Relaxed structures: P42/ncm AuI(001) on I4/mmm Sr2TiO4(001)

4 cells of AuI(001) on 5 of Sr2TiO4(001), with [010] along [2-10]; the film is strained by +1.4% and +1.4% in the plane and −1.2% along its normal. The learned potential PET-MAD placed the film on the substrate, for up to three pairs of terminations. DFT then relaxed up to 6 Å on each side of the interface, with the rest of the substrate held and the rest of the film rigid, and the same atoms of each slab alone.

The interface (24 Au, 24 I, 60 O, 30 Sr and 15 Ti atoms), relaxed in r2SCAN+rVV10:
153
Lattice="3.8813 7.7626 0 -7.7626 3.8813 0 0 0 51.2" pbc="T T F"
O -3.888 3.88 6.792
O -0.007 3.88 6.792
O -3.888 7.762 6.792
O -0.007 7.762 6.792
O 3.874 7.762 6.792
Sr -1.936 1.946 6.958
Sr -5.817 5.828 6.958
Sr -1.936 5.828 6.958
Sr 1.946 5.828 6.958
Sr -1.936 9.709 6.958
Ti 0.002 0.004 8.732
O -3.884 1.941 8.744
O -0.003 1.942 8.744
O -5.825 3.882 8.745
Ti -3.879 3.885 8.732
O -1.944 3.882 8.745
Ti 0.002 3.885 8.732
O 1.937 3.883 8.745
O -3.884 5.823 8.744
O -0.003 5.823 8.744
Ti -3.879 7.767 8.732
O -1.944 7.764 8.745
Ti 0.002 7.767 8.732
O 1.937 7.764 8.745
O -3.884 9.704 8.744
Sr -1.939 1.944 10.59
Sr -5.82 5.825 10.59
Sr -1.939 5.825 10.59
Sr 1.942 5.825 10.59
Sr -1.939 9.706 10.59
O -3.886 3.882 10.745
O -0.005 3.882 10.745
O -3.886 7.764 10.745
O -0.005 7.763 10.745
O 3.876 7.763 10.745
O -1.941 1.941 13.058
O -5.822 5.822 13.058
O -1.941 5.822 13.058
O 1.941 5.822 13.058
O -1.941 9.703 13.058
Sr 0 0 13.217
Sr -3.881 3.881 13.217
Sr 0 3.881 13.217
Sr -3.881 7.763 13.217
Sr 0 7.763 13.217
O -3.881 1.941 15.047
Ti -1.941 1.941 15.047
O 0 1.941 15.047
O -5.822 3.881 15.047
O -1.941 3.881 15.047
O 1.941 3.881 15.047
Ti -5.822 5.822 15.047
O -3.881 5.822 15.047
Ti -1.941 5.822 15.047
O 0 5.822 15.047
Ti 1.941 5.822 15.047
O -1.941 7.763 15.047
O 1.941 7.763 15.047
O -3.881 9.703 15.047
Ti -1.941 9.703 15.047
Sr 0 0 16.878
Sr -3.881 3.881 16.878
Sr 0 3.881 16.878
Sr -3.881 7.763 16.878
Sr 0 7.763 16.878
O -1.941 1.941 17.037
O -5.822 5.822 17.037
O -1.941 5.822 17.037
O 1.941 5.822 17.037
O -1.941 9.703 17.037
O -3.878 3.885 19.349
O -0.006 3.886 19.348
O -3.881 7.755 19.349
O -0.009 7.757 19.349
O 3.88 7.761 19.34
Sr -1.935 1.935 19.498
Sr -5.833 5.821 19.498
Sr -1.941 5.819 19.498
Sr 1.944 5.821 19.498
Sr -1.95 9.708 19.498
O -0.007 1.942 21.342
O -5.821 3.885 21.341
Ti -3.884 3.885 21.338
O 1.938 3.88 21.342
Ti -3.879 7.76 21.345
O -1.944 7.758 21.35
Ti -0.005 7.756 21.339
O 1.933 7.756 21.339
O -3.879 9.698 21.342
O -0.004 9.702 21.34
O -1.944 3.883 21.351
Ti -0.008 3.881 21.352
O -3.883 5.82 21.353
O -0.005 5.821 21.353
Ti 3.879 7.761 21.364
Sr -1.972 1.914 23.144
Sr -5.852 5.84 23.143
Sr 1.964 5.803 23.141
Sr -1.944 5.819 23.172
Sr -1.922 9.723 23.15
O -3.878 3.869 23.303
O 0.008 3.884 23.302
O -3.894 7.756 23.304
O -0.01 7.774 23.301
O 3.877 7.76 23.278
I -4.524 4.459 26.135
I 0.547 7.04 26.138
I -0.563 2.851 26.207
I -3.406 8.64 26.18
Au 1.252 5.555 28.249
Au -5.274 5.922 28.252
Au -3.497 10.14 28.349
Au -0.524 1.325 28.354
Au -1.439 4.104 28.382
Au -2.588 7.388 28.385
Au -4.416 3.237 28.481
Au 0.382 8.25 28.483
I 1.861 3.797 30.119
I -2.02 5.74 30.341
I 3.797 7.669 30.527
I -0.086 9.621 30.669
I -1.055 2.825 33.13
I -4.936 4.765 33.13
I 0.886 6.706 33.13
I -2.995 8.646 33.13
Au -2.513 2.347 35.251
Au 0.398 3.314 35.254
Au -6.395 4.288 35.251
Au -3.484 5.255 35.254
Au -0.573 6.228 35.251
Au 2.338 7.195 35.254
Au -4.454 8.169 35.251
Au -1.543 9.136 35.254
I 1.854 3.801 37.373
I -2.027 5.741 37.373
I 3.795 7.682 37.373
I -0.086 9.623 37.373
I -1.056 2.833 40.043
I -4.937 4.774 40.043
I 0.885 6.715 40.043
I -2.996 8.655 40.043
Au -0.566 1.38 42.179
Au -4.447 3.321 42.179
Au -1.544 4.293 42.179
Au 1.375 5.261 42.179
Au -5.425 6.233 42.179
Au -2.507 7.202 42.179
Au 0.397 8.174 42.179
Au -3.484 10.115 42.179
I 1.855 3.806 44.319
I -2.026 5.747 44.319
I 3.795 7.688 44.319
I -0.086 9.628 44.319

The strained slab of P42/ncm AuI(001) alone (24 Au and 24 I atoms), relaxed in r2SCAN+rVV10:
48
Lattice="3.8813 7.7626 0 -7.7626 3.8813 0 0 0 32" pbc="T T F"
I -1.081 2.82 6.946
I -4.962 4.76 6.948
I 0.851 6.707 6.948
I -3.031 8.647 6.946
Au -0.597 1.371 9.077
Au -4.478 3.311 9.079
Au -1.563 4.27 9.076
Au 1.339 5.259 9.078
Au -5.445 6.211 9.078
Au -2.542 7.199 9.076
Au 0.373 8.157 9.079
Au -3.508 10.098 9.077
I 1.831 3.795 11.192
I -2.05 5.735 11.19
I 3.772 7.676 11.197
I -0.109 9.617 11.199
I -1.074 2.833 13.878
I -4.956 4.774 13.878
I 0.866 6.715 13.878
I -3.015 8.655 13.878
Au -2.533 2.356 15.999
Au 0.378 3.323 16.002
Au -6.414 4.296 15.999
Au -3.503 5.263 16.002
Au -0.592 6.237 15.999
Au 2.319 7.204 16.002
Au -4.474 8.178 15.999
Au -1.563 9.145 16.002
I 1.835 3.809 18.122
I -2.046 5.75 18.122
I 3.775 7.691 18.122
I -0.106 9.631 18.122
I -1.075 2.842 20.791
I -4.957 4.783 20.791
I 0.865 6.724 20.791
I -3.016 8.664 20.791
Au -0.586 1.389 22.927
Au -4.467 3.329 22.927
Au -1.563 4.301 22.927
Au 1.355 5.27 22.927
Au -5.444 6.242 22.927
Au -2.526 7.211 22.927
Au 0.378 8.183 22.927
Au -3.504 10.123 22.927
I 1.835 3.815 25.067
I -2.046 5.756 25.067
I 3.776 7.696 25.067
I -0.105 9.637 25.067
